Relaxed structures from a DFT study of NH adsorbed on bare Rh(111)

They can include metastable forms and reference structures, such as a clean host or a free molecule. Learned potentials proposed many of the starting structures, and made any amorphous part.

A slab (HNRh64), relaxed in rev-vdW-DF2 with the first 32 atoms held:
66
Lattice="10.7806 0 0 -5.3903 9.3363 0 0 0 23.1426" pbc="T T F"
Rh 0 1.556 5.031
Rh 2.696 1.556 5.031
Rh 5.39 1.556 5.031
Rh 8.086 1.556 5.031
Rh -1.347 3.89 5.031
Rh 1.347 3.89 5.031
Rh 4.043 3.89 5.031
Rh 6.737 3.89 5.031
Rh -2.696 6.224 5.031
Rh 0 6.224 5.031
Rh 2.696 6.224 5.031
Rh 5.39 6.224 5.031
Rh -4.043 8.559 5.031
Rh -1.347 8.559 5.031
Rh 1.347 8.559 5.031
Rh 4.043 8.559 5.031
Rh 1.347 0.778 7.232
Rh 4.043 0.778 7.232
Rh 6.737 0.778 7.232
Rh 9.433 0.778 7.232
Rh 0 3.112 7.232
Rh 2.696 3.112 7.232
Rh 5.39 3.112 7.232
Rh 8.086 3.112 7.232
Rh -1.347 5.447 7.232
Rh 1.347 5.447 7.232
Rh 4.043 5.447 7.232
Rh 6.738 5.447 7.232
Rh -2.696 7.78 7.232
Rh 0 7.78 7.232
Rh 2.696 7.78 7.232
Rh 5.39 7.78 7.232
Rh 2.694 0.005 9.397
Rh 5.386 0.009 9.404
Rh 8.077 0.004 9.396
Rh 10.775 0.003 9.391
Rh 1.347 2.337 9.395
Rh 4.043 2.339 9.398
Rh 6.73 2.338 9.396
Rh 9.425 2.339 9.396
Rh -0.004 4.674 9.398
Rh 2.695 4.668 9.4
Rh 5.386 4.665 9.398
Rh 8.077 4.668 9.404
Rh -1.35 7.003 9.396
Rh 1.341 7.003 9.398
Rh 4.041 7.002 9.395
Rh 6.733 7 9.397
Rh 2.642 1.537 11.564
Rh 8.128 1.532 11.567
Rh -0.006 1.563 11.559
Rh -1.365 3.893 11.561
Rh 1.349 3.893 11.561
Rh -2.707 6.218 11.558
Rh -0.006 6.228 11.566
Rh 2.693 6.221 11.561
Rh 5.38 6.28 11.565
Rh -4.04 8.557 11.56
Rh -1.349 8.571 11.558
Rh 1.337 8.571 11.561
Rh 4.034 8.559 11.559
Rh 5.39 1.532 11.665
Rh 4.003 3.913 11.672
Rh 6.758 3.901 11.664
N 5.375 3.121 12.842
H 5.372 3.124 13.87

A slab (HNRh64), relaxed in vdW-DF2 with the first 32 atoms held:
66
Lattice="11.1738 0 0 -5.5869 9.6768 0 0 0 23.9867" pbc="T T F"
Rh 0 1.612 5.214
Rh 2.794 1.612 5.214
Rh 5.587 1.612 5.214
Rh 8.381 1.612 5.214
Rh -1.396 4.032 5.214
Rh 1.396 4.032 5.214
Rh 4.19 4.032 5.214
Rh 6.983 4.032 5.214
Rh -2.794 6.451 5.214
Rh 0 6.451 5.214
Rh 2.794 6.451 5.214
Rh 5.587 6.451 5.214
Rh -4.19 8.871 5.214
Rh -1.396 8.871 5.214
Rh 1.396 8.871 5.214
Rh 4.19 8.871 5.214
Rh 1.396 0.806 7.495
Rh 4.19 0.806 7.495
Rh 6.983 0.806 7.495
Rh 9.777 0.806 7.495
Rh 0 3.226 7.495
Rh 2.794 3.226 7.495
Rh 5.587 3.226 7.495
Rh 8.381 3.226 7.495
Rh -1.396 5.645 7.495
Rh 1.396 5.645 7.495
Rh 4.19 5.645 7.495
Rh 6.983 5.645 7.495
Rh -2.794 8.064 7.495
Rh 0 8.064 7.495
Rh 2.794 8.064 7.495
Rh 5.587 8.064 7.495
Rh 2.794 0.005 9.735
Rh 5.582 0.011 9.743
Rh 8.369 0.005 9.733
Rh 11.167 0.004 9.727
Rh 1.397 2.424 9.732
Rh 4.191 2.426 9.739
Rh 6.973 2.426 9.735
Rh 9.767 2.427 9.733
Rh -0.005 4.844 9.738
Rh 2.794 4.838 9.739
Rh 5.582 4.833 9.739
Rh 8.369 4.838 9.743
Rh -1.398 7.258 9.734
Rh 1.389 7.258 9.738
Rh 4.187 7.255 9.732
Rh 6.979 7.254 9.735
Rh -0.005 1.623 11.977
Rh 2.726 1.587 11.982
Rh 8.435 1.581 11.985
Rh -1.419 4.035 11.984
Rh 1.402 4.033 11.983
Rh -2.808 6.442 11.979
Rh 2.794 6.446 11.983
Rh -0.007 6.455 11.984
Rh 5.575 6.523 11.983
Rh -4.188 8.869 11.977
Rh -1.397 8.888 11.979
Rh 1.383 8.888 11.984
Rh 4.179 8.869 11.977
Rh 5.587 1.561 12.115
Rh 4.124 4.071 12.127
Rh 7.027 4.057 12.114
N 5.572 3.234 13.249
H 5.573 3.235 14.271

A slab (HNRh64), relaxed in RPBE with the first 32 atoms held:
66
Lattice="10.8985 0 0 -5.4492 9.4384 0 0 0 23.3956" pbc="T T F"
Rh 0 1.573 5.086
Rh 2.725 1.573 5.086
Rh 5.449 1.573 5.086
Rh 8.174 1.573 5.086
Rh -1.362 3.933 5.086
Rh 1.362 3.933 5.086
Rh 4.087 3.933 5.086
Rh 6.811 3.933 5.086
Rh -2.725 6.292 5.086
Rh 0 6.292 5.086
Rh 2.725 6.292 5.086
Rh 5.449 6.292 5.086
Rh -4.087 8.652 5.086
Rh -1.362 8.652 5.086
Rh 1.362 8.652 5.086
Rh 4.087 8.652 5.086
Rh 1.362 0.786 7.311
Rh 4.087 0.786 7.311
Rh 6.811 0.786 7.311
Rh 9.536 0.786 7.311
Rh 0 3.146 7.311
Rh 2.725 3.146 7.311
Rh 5.449 3.146 7.311
Rh 8.174 3.146 7.311
Rh -1.362 5.506 7.311
Rh 1.362 5.506 7.311
Rh 4.087 5.506 7.311
Rh 6.811 5.506 7.311
Rh -2.725 7.865 7.311
Rh 0 7.865 7.311
Rh 2.725 7.865 7.311
Rh 5.449 7.865 7.311
Rh 2.723 0.005 9.496
Rh 5.444 0.009 9.504
Rh 8.164 0.005 9.495
Rh 10.892 0.004 9.489
Rh 1.361 2.363 9.494
Rh 4.086 2.365 9.497
Rh 6.803 2.365 9.494
Rh 9.527 2.366 9.495
Rh -0.005 4.725 9.498
Rh 2.724 4.719 9.501
Rh 5.444 4.716 9.497
Rh 8.164 4.719 9.504
Rh -1.365 7.08 9.496
Rh 1.355 7.08 9.498
Rh 4.084 7.078 9.494
Rh 6.806 7.077 9.496
Rh 8.22 1.547 11.689
Rh -0.007 1.581 11.681
Rh 2.665 1.552 11.686
Rh -1.383 3.936 11.684
Rh 1.366 3.935 11.684
Rh -2.739 6.285 11.681
Rh -0.007 6.296 11.688
Rh 2.724 6.288 11.684
Rh 5.438 6.354 11.687
Rh -4.085 8.65 11.682
Rh -1.364 8.667 11.681
Rh 1.35 8.667 11.684
Rh 4.076 8.653 11.681
Rh 5.448 1.551 11.8
Rh 6.829 3.943 11.799
Rh 4.048 3.955 11.808
N 5.434 3.155 12.973
H 5.432 3.157 13.999
